Relaxed crystal structures

Y2Ni3 (Cmce), relaxed in r2SCAN:
{"group": "Cmce", "cell": {"a": 5.092, "b": 9.055, "c": 7.506}, "sites": [["Y", "8f", 0, 0.1598, 0.4032], ["Ni", "4a", 0, 0, 0], ["Ni", "8e", 0.25, 0.4074, 0.25]]}

YNiAs (F-43m), relaxed in r2SCAN:
{"group": "F-43m", "cell": {"a": 6.064}, "sites": [["Y", "4a", 0, 0, 0], ["Ni", "4c", 0.25, 0.25, 0.25], ["As", "4b", 0.5, 0.5, 0.5]]}

Y2MgNi3Sb3 (P3m1), relaxed in r2SCAN:
{"group": "P3m1", "cell": {"a": 4.407, "c": 10.897}, "sites": [["Mg", "1a", 0, 0, 0], ["Y", "1c", "2/3", "1/3", 0.3299], ["Y", "1b", "1/3", "2/3", 0.6693], ["Ni", "1a", 0, 0, 0.24], ["Ni", "1c", "2/3", "1/3", 0.584], ["Ni", "1b", "1/3", "2/3", 0.9201], ["Sb", "1b", "1/3", "2/3", 0.1585], ["Sb", "1a", 0, 0, 0.4998], ["Sb", "1c", "2/3", "1/3", 0.8438]]}

Y3Sc2Ni5Sb5 (Imm2), relaxed in r2SCAN:
{"group": "Imm2", "cell": {"a": 4.399, "b": 22.051, "c": 6.242}, "sites": [["Y", "2a", 0, 0, 0], ["Y", "4d", 0, 0.3984, 0.0006], ["Sc", "4d", 0, 0.2008, -0.0028], ["Ni", "2b", 0, 0.5, 0.752], ["Ni", "4d", 0, 0.1046, 0.7576], ["Ni", "4d", 0, 0.297, 0.7433], ["Sb", "2a", 0, 0, 0.5023], ["Sb", "4d", 0, 0.3964, 0.5013], ["Sb", "4d", 0, 0.203, 0.4941]]}

YNiSb (R-3m), no spin, relaxed in r2SCAN:
{"group": "R-3m", "cell": {"a": 4.453, "c": 22.614}, "sites": [["Y", "3a", 0, 0, 0], ["Y", "3b", 0, 0, 0.5], ["Ni", "6c", 0, 0, 0.1182], ["Sb", "6c", 0, 0, 0.2481]]}

Y3Ni3BiSb2 (Imm2), relaxed in r2SCAN:
{"group": "Imm2", "cell": {"a": 4.502, "b": 13.515, "c": 6.371}, "sites": [["Bi", "2a", 0, 0, 0], ["Sb", "4d", 0, 0.3336, -0.0037], ["Ni", "2b", 0, 0.5, 0.7582], ["Ni", "4d", 0, 0.1702, 0.7425], ["Y", "2a", 0, 0, 0.5009], ["Y", "4d", 0, 0.3319, 0.4957]]}

Y3Ni3Bi2Sb (P3m1), relaxed in r2SCAN:
{"group": "P3m1", "cell": {"a": 4.531, "c": 11.109}, "sites": [["Sb", "1a", 0, 0, 0], ["Bi", "1c", "2/3", "1/3", 0.3312], ["Bi", "1b", "1/3", "2/3", 0.6671], ["Ni", "1a", 0, 0, 0.2433], ["Ni", "1c", "2/3", "1/3", 0.5834], ["Ni", "1b", "1/3", "2/3", 0.9206], ["Y", "1b", "1/3", "2/3", 0.1632], ["Y", "1a", 0, 0, 0.4984], ["Y", "1c", "2/3", "1/3", 0.8366]]}

Y3Ni3Sb2Te (Imm2), relaxed in PBE:
{"group": "Imm2", "cell": {"a": 4.508, "b": 13.493, "c": 6.358}, "sites": [["Te", "2a", 0, 0, 0], ["Sb", "4d", 0, 0.3337, 0.004], ["Ni", "2b", 0, 0.5, 0.756], ["Ni", "4d", 0, 0.1675, 0.7513], ["Y", "2a", 0, 0, 0.5], ["Y", "4d", 0, 0.3311, 0.5038]]}

CaY2Ni3Sb3 (P3m1), relaxed in PBE:
{"group": "P3m1", "cell": {"a": 4.508, "c": 11.143}, "sites": [["Ca", "1a", 0, 0, 0], ["Y", "1c", "2/3", "1/3", 0.3309], ["Y", "1b", "1/3", "2/3", 0.6614], ["Ni", "1a", 0, 0, 0.2528], ["Ni", "1c", "2/3", "1/3", 0.5803], ["Ni", "1b", "1/3", "2/3", 0.903], ["Sb", "1b", "1/3", "2/3", 0.1666], ["Sb", "1a", 0, 0, 0.4971], ["Sb", "1c", "2/3", "1/3", 0.8283]]}

CaY2Ni3Sb3 (Imm2), relaxed in PBE:
{"group": "Imm2", "cell": {"a": 4.512, "b": 13.571, "c": 6.398}, "sites": [["Ca", "2a", 0, 0, 0], ["Y", "4d", 0, 0.3329, -0.0009], ["Ni", "2b", 0, 0.5, 0.7607], ["Ni", "4d", 0, 0.1693, 0.7452], ["Sb", "2a", 0, 0, 0.5011], ["Sb", "4d", 0, 0.3337, 0.4989]]}

Y2MgNi3Sb3 (Imm2), no spin, relaxed in r2SCAN:
{"group": "Imm2", "cell": {"a": 4.397, "b": 13.318, "c": 6.279}, "sites": [["Mg", "2a", 0, 0, 0], ["Y", "4d", 0, 0.3307, -0.0053], ["Ni", "2b", 0, 0.5, 0.7423], ["Ni", "4d", 0, 0.1601, 0.752], ["Sb", "2a", 0, 0, 0.4947], ["Sb", "4d", 0, 0.3406, 0.4949]]}

Y2Ni2BiSb (Cm), relaxed in r2SCAN:
{"group": "Cm", "cell": {"a": 14.983, "b": 4.517, "c": 7.83, "beta": 100.05}, "sites": [["Y", "2a", 0.0005, 0, 0.9977], ["Y", "2a", 0.2495, 0, 0.7514], ["Y", "2a", 0.5004, 0, 0.5064], ["Y", "2a", 0.7514, 0, 0.2523], ["Ni", "2a", 0.0614, 0, 0.6947], ["Ni", "2a", 0.3158, 0, 0.447], ["Ni", "2a", 0.5648, 0, 0.1829], ["Ni", "2a", 0.81, 0, 0.9319], ["Bi", "2a", 0.1252, 0, 0.3758], ["Bi", "2a", 0.3761, 0, 0.1266], ["Sb", "2a", 0.6257, 0, 0.878], ["Sb", "2a", 0.8748, 0, 0.6274]]}
